Relaxed structures from a DFT study of the reaction SiCl3CH3(g) → SiCl2CH3* + Cl* (dissociative adsorption; SiCl2CH3 goes to the C atom and Cl to the Si atom) at an atom of a step's edge and the lower terrace's nearest (bare C and bare Si) on otherwise H-covered 4H-SiC(0001) with bilayer steps

They can include metastable forms and reference structures, such as a clean host or a free molecule. Learned potentials proposed many of the starting structures, and made any amorphous part.

A slab (C81Cl3H65Si81), relaxed in r2SCAN+rVV10 with the first 96 atoms held:
230
Lattice="12.2996 0 0 0 21.3035 0 0 0 25" pbc="T T F"
H 0 1.775 6
H 3.075 1.775 6
H 6.15 1.775 6
H 9.225 1.775 6
H 1.537 4.438 6
H 4.612 4.438 6
H 7.687 4.438 6
H 10.762 4.438 6
H 0 7.101 6
H 3.075 7.101 6
H 6.15 7.101 6
H 9.225 7.101 6
H 1.537 9.764 6
H 4.612 9.764 6
H 7.687 9.764 6
H 10.762 9.764 6
H 0 12.427 6
H 3.075 12.427 6
H 6.15 12.427 6
H 9.225 12.427 6
H 1.537 15.09 6
H 4.612 15.09 6
H 7.687 15.09 6
H 10.762 15.09 6
H 0 17.753 6
H 3.075 17.753 6
H 6.15 17.753 6
H 9.225 17.753 6
H 1.537 20.416 6
H 4.612 20.416 6
H 7.687 20.416 6
H 10.762 20.416 6
C 0 1.775 7.08
C 3.075 1.775 7.08
C 6.15 1.775 7.08
C 9.225 1.775 7.08
C 1.537 4.438 7.08
C 4.612 4.438 7.08
C 7.687 4.438 7.08
C 10.762 4.438 7.08
C 0 7.101 7.08
C 3.075 7.101 7.08
C 6.15 7.101 7.08
C 9.225 7.101 7.08
C 1.537 9.764 7.08
C 4.612 9.764 7.08
C 7.687 9.764 7.08
C 10.762 9.764 7.08
C 0 12.427 7.08
C 3.075 12.427 7.08
C 6.15 12.427 7.08
C 9.225 12.427 7.08
C 1.537 15.09 7.08
C 4.612 15.09 7.08
C 7.687 15.09 7.08
C 10.762 15.09 7.08
C 0 17.753 7.08
C 3.075 17.753 7.08
C 6.15 17.753 7.08
C 9.225 17.753 7.08
C 1.537 20.416 7.08
C 4.612 20.416 7.08
C 7.687 20.416 7.08
C 10.762 20.416 7.08
Si 0 0 7.707
Si 3.075 0 7.707
Si 6.15 0 7.707
Si 9.225 0 7.707
Si 1.537 2.663 7.707
Si 4.612 2.663 7.707
Si 7.687 2.663 7.707
Si 10.762 2.663 7.707
Si 0 5.326 7.707
Si 3.075 5.326 7.707
Si 6.15 5.326 7.707
Si 9.225 5.326 7.707
Si 1.537 7.989 7.707
Si 4.612 7.989 7.707
Si 7.687 7.989 7.707
Si 10.762 7.989 7.707
Si 0 10.652 7.707
Si 3.075 10.652 7.707
Si 6.15 10.652 7.707
Si 9.225 10.652 7.707
Si 1.537 13.315 7.707
Si 4.612 13.315 7.707
Si 7.687 13.315 7.707
Si 10.762 13.315 7.707
Si 0 15.978 7.707
Si 3.075 15.978 7.707
Si 6.15 15.978 7.707
Si 9.225 15.978 7.707
Si 1.537 18.641 7.707
Si 4.612 18.641 7.707
Si 7.687 18.641 7.707
Si 10.762 18.641 7.707
C 0 0.005 9.546
C 3.075 0.005 9.546
C 6.15 0.005 9.546
C 9.224 0.005 9.546
C 1.537 2.649 9.578
C 4.612 2.649 9.577
C 7.687 2.649 9.578
C 10.762 2.649 9.578
C 0 5.297 9.599
C 3.074 5.298 9.598
C 6.15 5.298 9.599
C 9.224 5.297 9.6
C 1.538 7.972 9.6
C 4.611 7.974 9.585
C 7.687 7.969 9.6
C 10.762 7.968 9.601
C 3.073 10.642 9.63
C 6.15 10.643 9.603
C 9.226 10.646 9.606
C 12.298 10.644 9.608
C 1.539 13.327 9.626
C 4.62 13.326 9.617
C 7.687 13.322 9.59
C 10.764 13.323 9.593
C 3.076 15.997 9.603
C 6.152 15.994 9.597
C 9.224 15.994 9.601
C 12.296 15.997 9.592
C 1.537 18.676 9.649
C 4.613 18.677 9.649
C 7.688 18.676 9.649
C 10.761 18.676 9.649
Si 3.088 12.415 10.014
Si 0 1.758 10.172
Si 3.075 1.759 10.172
Si 6.149 1.759 10.172
Si 9.224 1.758 10.173
Si 1.54 4.404 10.232
Si 4.612 4.405 10.231
Si 7.684 4.404 10.232
Si 10.761 4.403 10.231
Si 0.001 7.065 10.237
Si 3.084 7.072 10.242
Si 6.141 7.072 10.241
Si 9.22 7.067 10.236
Si 7.684 9.74 10.248
Si 10.756 9.737 10.25
Si 6.17 12.403 10.213
Si 9.224 12.423 10.203
Si 12.279 12.412 10.214
Si 1.53 15.132 10.218
Si 4.618 15.123 10.219
Si 7.689 15.097 10.211
Si 10.761 15.101 10.213
Si 3.076 17.782 10.246
Si 6.151 17.776 10.244
Si 9.224 17.774 10.245
Si 12.297 17.777 10.243
Si 1.524 9.732 10.264
Si 4.63 9.737 10.33
Si 1.537 20.501 10.26
Si 4.613 20.502 10.26
Si 7.687 20.5 10.26
Si 10.762 20.5 10.26
H 6.175 12.489 11.691
H 9.224 12.475 11.695
H 12.273 12.465 11.702
H 4.641 15.12 11.708
H 7.679 15.088 11.704
H 10.771 15.094 11.703
H 1.496 15.16 11.703
H 0 17.725 11.734
H 3.076 17.731 11.737
H 6.149 17.727 11.735
H 9.224 17.733 11.737
C -0.001 1.587 12.048
C 3.074 1.588 12.048
C 6.149 1.588 12.048
C 9.224 1.586 12.048
C 1.535 4.292 12.117
C 4.611 4.296 12.115
C 7.688 4.293 12.117
C 10.76 4.292 12.117
C 3.068 6.995 12.119
C 6.154 6.996 12.121
C 9.222 6.991 12.12
C 12.296 6.984 12.12
C 1.53 9.623 12.124
C 7.682 9.639 12.115
C 10.76 9.629 12.122
C 4.61 9.671 12.124
Si 1.537 0.524 12.349
Si 4.612 0.525 12.349
Si 7.686 0.524 12.349
Si 10.762 0.522 12.349
H 10.763 10.643 12.548
H 7.694 10.658 12.529
Cl 2.873 12.821 12.455
H 1.5 10.631 12.552
Si 0 3.367 12.719
Si 3.076 3.371 12.718
Si 6.147 3.371 12.718
Si 9.222 3.366 12.719
Si 1.546 6.092 12.732
Si 4.61 6.102 12.729
Si 7.677 6.094 12.733
Si 10.758 6.085 12.734
Si 3.133 8.815 12.737
Si 6.09 8.818 12.732
Si 9.211 8.769 12.748
Si 0.002 8.756 12.752
H 1.537 21.198 13.696
H 4.612 21.199 13.696
H 7.686 21.198 13.697
H 10.762 21.196 13.696
H 5.655 11.394 13.784
H 6.207 13.099 13.85
H 3.075 3.348 14.208
H 6.148 3.349 14.208
H 9.225 3.346 14.209
H 12.297 3.347 14.209
H 1.531 6.088 14.224
H 4.609 6.091 14.221
H 7.692 6.088 14.225
H 10.759 6.09 14.225
H 3.071 8.737 14.228
H 6.157 8.769 14.228
H 9.22 8.775 14.239
H 12.292 8.764 14.243
C 5.591 12.339 14.331
Si 3.84 12.836 14.363
Cl 3.563 14.759 14.944
H 5.921 12.2 15.363
Cl 2.672 11.607 15.459

A slab (C81Cl3H65Si81), relaxed in r2SCAN+rVV10 with the first 96 atoms held:
230
Lattice="12.2996 0 0 0 21.3035 0 0 0 25" pbc="T T F"
H 0 1.775 6
H 3.075 1.775 6
H 6.15 1.775 6
H 9.225 1.775 6
H 1.537 4.438 6
H 4.612 4.438 6
H 7.687 4.438 6
H 10.762 4.438 6
H 0 7.101 6
H 3.075 7.101 6
H 6.15 7.101 6
H 9.225 7.101 6
H 1.537 9.764 6
H 4.612 9.764 6
H 7.687 9.764 6
H 10.762 9.764 6
H 0 12.427 6
H 3.075 12.427 6
H 6.15 12.427 6
H 9.225 12.427 6
H 1.537 15.09 6
H 4.612 15.09 6
H 7.687 15.09 6
H 10.762 15.09 6
H 0 17.753 6
H 3.075 17.753 6
H 6.15 17.753 6
H 9.225 17.753 6
H 1.537 20.416 6
H 4.612 20.416 6
H 7.687 20.416 6
H 10.762 20.416 6
C 0 1.775 7.08
C 3.075 1.775 7.08
C 6.15 1.775 7.08
C 9.225 1.775 7.08
C 1.537 4.438 7.08
C 4.612 4.438 7.08
C 7.687 4.438 7.08
C 10.762 4.438 7.08
C 0 7.101 7.08
C 3.075 7.101 7.08
C 6.15 7.101 7.08
C 9.225 7.101 7.08
C 1.537 9.764 7.08
C 4.612 9.764 7.08
C 7.687 9.764 7.08
C 10.762 9.764 7.08
C 0 12.427 7.08
C 3.075 12.427 7.08
C 6.15 12.427 7.08
C 9.225 12.427 7.08
C 1.537 15.09 7.08
C 4.612 15.09 7.08
C 7.687 15.09 7.08
C 10.762 15.09 7.08
C 0 17.753 7.08
C 3.075 17.753 7.08
C 6.15 17.753 7.08
C 9.225 17.753 7.08
C 1.537 20.416 7.08
C 4.612 20.416 7.08
C 7.687 20.416 7.08
C 10.762 20.416 7.08
Si 0 0 7.707
Si 3.075 0 7.707
Si 6.15 0 7.707
Si 9.225 0 7.707
Si 1.537 2.663 7.707
Si 4.612 2.663 7.707
Si 7.687 2.663 7.707
Si 10.762 2.663 7.707
Si 0 5.326 7.707
Si 3.075 5.326 7.707
Si 6.15 5.326 7.707
Si 9.225 5.326 7.707
Si 1.537 7.989 7.707
Si 4.612 7.989 7.707
Si 7.687 7.989 7.707
Si 10.762 7.989 7.707
Si 0 10.652 7.707
Si 3.075 10.652 7.707
Si 6.15 10.652 7.707
Si 9.225 10.652 7.707
Si 1.537 13.315 7.707
Si 4.612 13.315 7.707
Si 7.687 13.315 7.707
Si 10.762 13.315 7.707
Si 0 15.978 7.707
Si 3.075 15.978 7.707
Si 6.15 15.978 7.707
Si 9.225 15.978 7.707
Si 1.537 18.641 7.707
Si 4.612 18.641 7.707
Si 7.687 18.641 7.707
Si 10.762 18.641 7.707
C -0.001 0.005 9.546
C 3.075 0.005 9.546
C 6.15 0.006 9.546
C 9.224 0.005 9.546
C 1.537 2.649 9.578
C 4.612 2.649 9.578
C 7.687 2.649 9.578
C 10.762 2.649 9.578
C 0 5.297 9.599
C 3.073 5.298 9.598
C 6.149 5.298 9.599
C 9.224 5.297 9.6
C 1.538 7.972 9.599
C 4.611 7.974 9.584
C 7.687 7.969 9.6
C 10.762 7.968 9.601
C 3.073 10.642 9.631
C 6.149 10.642 9.601
C 9.225 10.646 9.606
C 12.298 10.645 9.607
C 1.54 13.326 9.63
C 4.622 13.326 9.622
C 7.687 13.322 9.591
C 10.765 13.323 9.594
C 3.074 15.998 9.599
C 6.151 15.995 9.596
C 9.224 15.994 9.6
C 12.296 15.996 9.593
C 1.537 18.677 9.649
C 4.613 18.677 9.649
C 7.688 18.676 9.649
C 10.761 18.676 9.649
Si 3.09 12.416 10.005
Si 0 1.758 10.172
Si 3.075 1.759 10.172
Si 6.149 1.759 10.172
Si 9.224 1.758 10.172
Si 1.539 4.403 10.231
Si 4.612 4.405 10.23
Si 7.684 4.404 10.232
Si 10.761 4.403 10.231
Si 0 7.065 10.236
Si 3.085 7.071 10.239
Si 6.141 7.073 10.241
Si 9.22 7.067 10.236
Si 7.683 9.74 10.249
Si 10.755 9.738 10.249
Si 6.173 12.4 10.221
Si 9.224 12.423 10.204
Si 12.28 12.412 10.216
Si 1.532 15.132 10.22
Si 4.615 15.127 10.217
Si 7.688 15.097 10.212
Si 10.761 15.101 10.213
Si 3.075 17.782 10.244
Si 6.151 17.776 10.244
Si 9.224 17.773 10.245
Si 12.297 17.777 10.243
Si 1.522 9.732 10.261
Si 4.631 9.737 10.329
Si 1.537 20.502 10.26
Si 4.613 20.502 10.26
Si 7.687 20.5 10.26
Si 10.762 20.5 10.26
H 6.18 12.461 11.7
H 9.227 12.474 11.695
H 12.278 12.463 11.705
H 4.622 15.14 11.701
H 7.684 15.093 11.703
H 10.77 15.094 11.703
H 1.502 15.155 11.705
H 0 17.725 11.734
H 3.076 17.729 11.736
H 6.149 17.726 11.735
H 9.225 17.732 11.736
C 3.074 1.588 12.048
C 6.149 1.589 12.048
C 9.224 1.587 12.048
C 12.298 1.587 12.048
C 1.534 4.292 12.117
C 4.611 4.296 12.115
C 7.687 4.293 12.117
C 10.76 4.292 12.117
C 3.067 6.993 12.117
C 6.154 6.998 12.122
C 9.222 6.992 12.12
C 12.295 6.985 12.12
C 1.529 9.624 12.12
C 7.682 9.641 12.115
C 10.759 9.63 12.121
C 4.607 9.668 12.122
Si 1.537 0.524 12.349
Si 4.612 0.525 12.349
Si 7.686 0.524 12.349
Si 10.761 0.522 12.348
H 1.505 10.636 12.543
H 10.761 10.644 12.546
H 7.685 10.658 12.532
Cl 2.917 12.823 12.546
Si -0.001 3.367 12.719
Si 3.075 3.371 12.718
Si 6.147 3.371 12.718
Si 9.222 3.367 12.719
Si 1.544 6.091 12.732
Si 4.611 6.102 12.728
Si 7.676 6.094 12.733
Si 10.757 6.086 12.733
Si 0 8.757 12.75
Si 3.13 8.812 12.726
Si 6.09 8.823 12.731
Si 9.209 8.77 12.748
H 1.537 21.199 13.696
H 4.612 21.199 13.697
H 7.686 21.199 13.697
H 10.762 21.196 13.696
Cl 5.776 13.878 14.076
H 3.074 3.349 14.208
H 6.148 3.349 14.208
H 9.225 3.347 14.209
H 12.296 3.347 14.209
H 1.531 6.089 14.223
H 4.607 6.093 14.22
H 7.692 6.088 14.225
H 10.759 6.091 14.225
H 3.061 8.738 14.22
H 6.151 8.769 14.228
H 9.22 8.775 14.239
H 12.293 8.767 14.241
Si 3.967 13.038 14.39
H 4.641 10.735 14.588
C 4.066 11.419 15.217
H 3.072 10.998 15.371
Cl 2.781 14.371 15.358
H 4.557 11.543 16.184

A slab (C81Cl3H65Si81), relaxed in r2SCAN+rVV10 with the first 96 atoms held:
230
Lattice="12.2996 0 0 0 21.3035 0 0 0 25" pbc="T T F"
H 0 1.775 6
H 3.075 1.775 6
H 6.15 1.775 6
H 9.225 1.775 6
H 1.537 4.438 6
H 4.612 4.438 6
H 7.687 4.438 6
H 10.762 4.438 6
H 0 7.101 6
H 3.075 7.101 6
H 6.15 7.101 6
H 9.225 7.101 6
H 1.537 9.764 6
H 4.612 9.764 6
H 7.687 9.764 6
H 10.762 9.764 6
H 0 12.427 6
H 3.075 12.427 6
H 6.15 12.427 6
H 9.225 12.427 6
H 1.537 15.09 6
H 4.612 15.09 6
H 7.687 15.09 6
H 10.762 15.09 6
H 0 17.753 6
H 3.075 17.753 6
H 6.15 17.753 6
H 9.225 17.753 6
H 1.537 20.416 6
H 4.612 20.416 6
H 7.687 20.416 6
H 10.762 20.416 6
C 0 1.775 7.08
C 3.075 1.775 7.08
C 6.15 1.775 7.08
C 9.225 1.775 7.08
C 1.537 4.438 7.08
C 4.612 4.438 7.08
C 7.687 4.438 7.08
C 10.762 4.438 7.08
C 0 7.101 7.08
C 3.075 7.101 7.08
C 6.15 7.101 7.08
C 9.225 7.101 7.08
C 1.537 9.764 7.08
C 4.612 9.764 7.08
C 7.687 9.764 7.08
C 10.762 9.764 7.08
C 0 12.427 7.08
C 3.075 12.427 7.08
C 6.15 12.427 7.08
C 9.225 12.427 7.08
C 1.537 15.09 7.08
C 4.612 15.09 7.08
C 7.687 15.09 7.08
C 10.762 15.09 7.08
C 0 17.753 7.08
C 3.075 17.753 7.08
C 6.15 17.753 7.08
C 9.225 17.753 7.08
C 1.537 20.416 7.08
C 4.612 20.416 7.08
C 7.687 20.416 7.08
C 10.762 20.416 7.08
Si 0 0 7.707
Si 3.075 0 7.707
Si 6.15 0 7.707
Si 9.225 0 7.707
Si 1.537 2.663 7.707
Si 4.612 2.663 7.707
Si 7.687 2.663 7.707
Si 10.762 2.663 7.707
Si 0 5.326 7.707
Si 3.075 5.326 7.707
Si 6.15 5.326 7.707
Si 9.225 5.326 7.707
Si 1.537 7.989 7.707
Si 4.612 7.989 7.707
Si 7.687 7.989 7.707
Si 10.762 7.989 7.707
Si 0 10.652 7.707
Si 3.075 10.652 7.707
Si 6.15 10.652 7.707
Si 9.225 10.652 7.707
Si 1.537 13.315 7.707
Si 4.612 13.315 7.707
Si 7.687 13.315 7.707
Si 10.762 13.315 7.707
Si 0 15.978 7.707
Si 3.075 15.978 7.707
Si 6.15 15.978 7.707
Si 9.225 15.978 7.707
Si 1.537 18.641 7.707
Si 4.612 18.641 7.707
Si 7.687 18.641 7.707
Si 10.762 18.641 7.707
C 0 0.006 9.546
C 3.075 0.006 9.546
C 6.15 0.006 9.546
C 9.225 0.005 9.546
C 1.537 2.65 9.578
C 7.687 2.65 9.578
C 10.762 2.65 9.578
C 4.612 2.65 9.578
C 0 5.298 9.6
C 3.073 5.3 9.6
C 6.149 5.299 9.599
C 9.224 5.298 9.6
C 1.537 7.972 9.6
C 4.611 7.974 9.582
C 7.686 7.97 9.599
C 10.761 7.969 9.601
C 3.07 10.641 9.627
C 6.15 10.646 9.602
C 9.225 10.646 9.606
C 12.297 10.643 9.604
C 1.537 13.324 9.623
C 4.619 13.324 9.622
C 7.687 13.322 9.591
C 10.765 13.322 9.593
C 0 15.994 9.598
C 3.076 15.996 9.602
C 6.152 15.994 9.596
C 9.226 15.993 9.601
C 1.537 18.677 9.649
C 4.613 18.677 9.649
C 7.688 18.675 9.65
C 10.762 18.675 9.65
Si 3.08 12.415 9.992
Si 0 1.76 10.172
Si 3.075 1.761 10.172
Si 6.149 1.761 10.172
Si 9.224 1.759 10.172
Si 1.539 4.405 10.232
Si 4.612 4.407 10.231
Si 7.684 4.405 10.232
Si 10.761 4.404 10.231
Si 0 7.066 10.237
Si 3.085 7.075 10.244
Si 6.141 7.074 10.242
Si 9.219 7.068 10.236
Si 7.683 9.741 10.25
Si 10.754 9.738 10.248
Si 6.173 12.403 10.228
Si 9.224 12.423 10.204
Si 12.28 12.408 10.212
Si 1.536 15.123 10.217
Si 4.619 15.123 10.22
Si 7.69 15.097 10.213
Si 10.761 15.099 10.214
Si 0 17.776 10.244
Si 3.076 17.782 10.244
Si 6.151 17.775 10.243
Si 9.225 17.773 10.245
Si 1.521 9.732 10.26
Si 4.631 9.737 10.323
Si 1.537 20.502 10.26
Si 4.613 20.502 10.26
Si 7.687 20.501 10.26
Si 10.762 20.5 10.26
H 6.183 12.486 11.71
H 9.23 12.475 11.695
H 12.289 12.452 11.697
H 1.519 15.112 11.704
H 4.638 15.12 11.705
H 7.683 15.093 11.704
H 10.77 15.092 11.705
H 0.004 17.725 11.736
H 3.075 17.734 11.736
H 6.147 17.726 11.735
H 9.225 17.732 11.737
C 3.074 1.59 12.048
C 6.149 1.591 12.048
C 9.224 1.588 12.048
C 12.298 1.588 12.048
C 1.534 4.295 12.118
C 4.611 4.3 12.116
C 7.687 4.296 12.117
C 10.76 4.294 12.117
C 3.066 7.002 12.125
C 6.153 7.003 12.122
C 9.221 6.994 12.12
C 12.295 6.989 12.121
C 1.527 9.633 12.119
C 7.682 9.644 12.116
C 10.758 9.633 12.12
C 4.607 9.666 12.109
Si 1.537 0.527 12.349
Si 4.612 0.527 12.349
Si 7.686 0.526 12.349
Si 10.761 0.524 12.349
H 1.497 10.647 12.536
H 10.761 10.647 12.545
H 7.687 10.661 12.532
Si -0.001 3.37 12.719
Si 3.075 3.374 12.718
Si 6.147 3.374 12.718
Si 9.221 3.369 12.719
Si 1.544 6.096 12.734
Si 4.611 6.108 12.73
Si 7.675 6.098 12.733
Si 10.757 6.089 12.734
Si 0 8.763 12.75
Si 3.13 8.829 12.734
Si 6.088 8.832 12.736
Si 9.208 8.773 12.748
Cl 3.252 12.64 12.652
H 1.537 21.201 13.697
H 4.611 21.201 13.697
H 7.686 21.201 13.697
H 10.762 21.199 13.697
H 3.074 3.35 14.208
H 9.225 3.348 14.209
H 12.296 3.349 14.209
H 6.148 3.35 14.208
H 1.526 6.09 14.226
H 4.611 6.093 14.222
H 7.691 6.09 14.225
H 10.759 6.093 14.225
H 3.063 8.781 14.229
H 6.15 8.769 14.229
H 9.222 8.777 14.239
H 12.294 8.774 14.241
Cl 3.091 15.621 14.227
Cl 0.447 13.617 14.257
Si 2.472 13.695 14.302
H 2.822 11.759 15.732
C 3.162 12.796 15.743
H 4.253 12.806 15.701
H 2.836 13.272 16.67

A slab (C81Cl3H65Si81), relaxed in r2SCAN+rVV10 with the first 96 atoms held:
230
Lattice="12.2996 0 0 0 21.3035 0 0 0 25" pbc="T T F"
H 0 1.775 6
H 3.075 1.775 6
H 6.15 1.775 6
H 9.225 1.775 6
H 1.537 4.438 6
H 4.612 4.438 6
H 7.687 4.438 6
H 10.762 4.438 6
H 0 7.101 6
H 3.075 7.101 6
H 6.15 7.101 6
H 9.225 7.101 6
H 1.537 9.764 6
H 4.612 9.764 6
H 7.687 9.764 6
H 10.762 9.764 6
H 0 12.427 6
H 3.075 12.427 6
H 6.15 12.427 6
H 9.225 12.427 6
H 1.537 15.09 6
H 4.612 15.09 6
H 7.687 15.09 6
H 10.762 15.09 6
H 0 17.753 6
H 3.075 17.753 6
H 6.15 17.753 6
H 9.225 17.753 6
H 1.537 20.416 6
H 4.612 20.416 6
H 7.687 20.416 6
H 10.762 20.416 6
C 0 1.775 7.08
C 3.075 1.775 7.08
C 6.15 1.775 7.08
C 9.225 1.775 7.08
C 1.537 4.438 7.08
C 4.612 4.438 7.08
C 7.687 4.438 7.08
C 10.762 4.438 7.08
C 0 7.101 7.08
C 3.075 7.101 7.08
C 6.15 7.101 7.08
C 9.225 7.101 7.08
C 1.537 9.764 7.08
C 4.612 9.764 7.08
C 7.687 9.764 7.08
C 10.762 9.764 7.08
C 0 12.427 7.08
C 3.075 12.427 7.08
C 6.15 12.427 7.08
C 9.225 12.427 7.08
C 1.537 15.09 7.08
C 4.612 15.09 7.08
C 7.687 15.09 7.08
C 10.762 15.09 7.08
C 0 17.753 7.08
C 3.075 17.753 7.08
C 6.15 17.753 7.08
C 9.225 17.753 7.08
C 1.537 20.416 7.08
C 4.612 20.416 7.08
C 7.687 20.416 7.08
C 10.762 20.416 7.08
Si 0 0 7.707
Si 3.075 0 7.707
Si 6.15 0 7.707
Si 9.225 0 7.707
Si 1.537 2.663 7.707
Si 4.612 2.663 7.707
Si 7.687 2.663 7.707
Si 10.762 2.663 7.707
Si 0 5.326 7.707
Si 3.075 5.326 7.707
Si 6.15 5.326 7.707
Si 9.225 5.326 7.707
Si 1.537 7.989 7.707
Si 4.612 7.989 7.707
Si 7.687 7.989 7.707
Si 10.762 7.989 7.707
Si 0 10.652 7.707
Si 3.075 10.652 7.707
Si 6.15 10.652 7.707
Si 9.225 10.652 7.707
Si 1.537 13.315 7.707
Si 4.612 13.315 7.707
Si 7.687 13.315 7.707
Si 10.762 13.315 7.707
Si 0 15.978 7.707
Si 3.075 15.978 7.707
Si 6.15 15.978 7.707
Si 9.225 15.978 7.707
Si 1.537 18.641 7.707
Si 4.612 18.641 7.707
Si 7.687 18.641 7.707
Si 10.762 18.641 7.707
C 0 0.007 9.546
C 3.075 0.007 9.546
C 6.15 0.008 9.546
C 9.225 0.007 9.546
C 1.537 2.651 9.578
C 4.612 2.651 9.579
C 7.687 2.651 9.579
C 10.762 2.65 9.578
C -0.001 5.298 9.601
C 3.074 5.299 9.602
C 6.15 5.299 9.602
C 9.224 5.299 9.601
C 1.536 7.969 9.604
C 4.613 7.964 9.596
C 7.687 7.97 9.604
C 10.762 7.969 9.603
C 0 10.645 9.609
C 3.071 10.632 9.6
C 6.151 10.647 9.606
C 9.225 10.645 9.609
C 1.538 13.32 9.609
C 4.619 13.322 9.603
C 7.688 13.321 9.595
C 10.763 13.321 9.594
C 0 15.995 9.597
C 3.076 15.995 9.6
C 6.149 15.994 9.601
C 9.225 15.995 9.6
C 1.538 18.677 9.65
C 4.613 18.677 9.65
C 7.687 18.677 9.65
C 10.762 18.677 9.649
Si 0 1.757 10.172
Si 3.075 1.758 10.172
Si 6.15 1.758 10.172
Si 9.225 1.757 10.172
Si 1.537 4.402 10.231
Si 4.612 4.403 10.231
Si 7.687 4.402 10.231
Si 10.762 4.402 10.23
Si -0.001 7.067 10.235
Si 3.074 7.069 10.236
Si 6.15 7.069 10.237
Si 9.224 7.068 10.235
Si 1.534 9.742 10.248
Si 7.687 9.746 10.244
Si 10.762 9.745 10.245
Si 4.612 9.755 10.234
Si 3.085 12.412 10.189
Si 6.156 12.426 10.215
Si 9.226 12.43 10.206
Si 12.296 12.426 10.213
Si 1.537 15.107 10.217
Si 4.612 15.104 10.22
Si 7.688 15.1 10.214
Si 10.763 15.101 10.214
Si 0 17.772 10.244
Si 3.075 17.773 10.245
Si 6.15 17.773 10.245
Si 9.225 17.772 10.245
Si 1.538 20.498 10.258
Si 4.612 20.498 10.258
Si 7.687 20.498 10.258
Si 10.762 20.497 10.258
H 6.157 12.453 11.706
H 9.227 12.465 11.698
H 12.282 12.458 11.703
H 1.529 15.123 11.704
H 4.611 15.097 11.711
H 7.687 15.092 11.705
H 10.766 15.092 11.704
H 0 17.733 11.736
H 3.076 17.734 11.737
H 6.15 17.736 11.737
H 9.225 17.736 11.737
C -0.001 1.589 12.048
C 3.075 1.59 12.048
C 6.149 1.59 12.048
C 9.224 1.589 12.048
C 1.536 4.295 12.118
C 4.612 4.299 12.119
C 7.687 4.296 12.118
C 10.761 4.296 12.117
C 3.068 6.992 12.124
C 6.153 6.995 12.127
C 9.224 6.996 12.122
C 12.297 6.996 12.122
C 4.606 9.525 12.061
C 1.53 9.646 12.123
C 7.69 9.646 12.121
C 10.76 9.639 12.121
Si 1.537 0.522 12.348
Si 4.612 0.522 12.348
Si 7.687 0.522 12.348
Si 10.762 0.521 12.347
H 1.528 10.664 12.543
H 7.697 10.662 12.54
H 10.762 10.654 12.543
Si 3.074 3.367 12.72
Si 6.149 3.367 12.72
Si 9.225 3.365 12.72
Si 12.298 3.365 12.72
Si 1.532 6.086 12.738
Si 4.61 6.093 12.738
Si 7.691 6.087 12.738
Si 10.761 6.088 12.735
Si 3.065 8.785 12.756
Si 6.152 8.789 12.755
Si 9.224 8.773 12.751
Si 12.296 8.774 12.755
H 1.538 21.204 13.699
H 4.612 21.205 13.699
H 7.686 21.204 13.699
H 10.762 21.203 13.698
H 4.571 11.355 13.921
Cl 1.952 13.394 13.96
H 3.074 3.353 14.21
H 6.15 3.353 14.21
H 9.225 3.352 14.21
H 12.298 3.352 14.21
H 1.53 6.093 14.229
H 4.609 6.098 14.229
H 7.693 6.093 14.23
H 10.76 6.095 14.226
H 3.091 8.779 14.244
H 6.136 8.798 14.246
H 9.222 8.775 14.242
H 12.296 8.771 14.245
H 5.263 12.911 14.411
C 4.715 12.035 14.765
Si 3.087 12.55 15.439
H 5.305 11.53 15.531
Cl 2.045 10.959 16.175
Cl 3.312 13.919 16.93
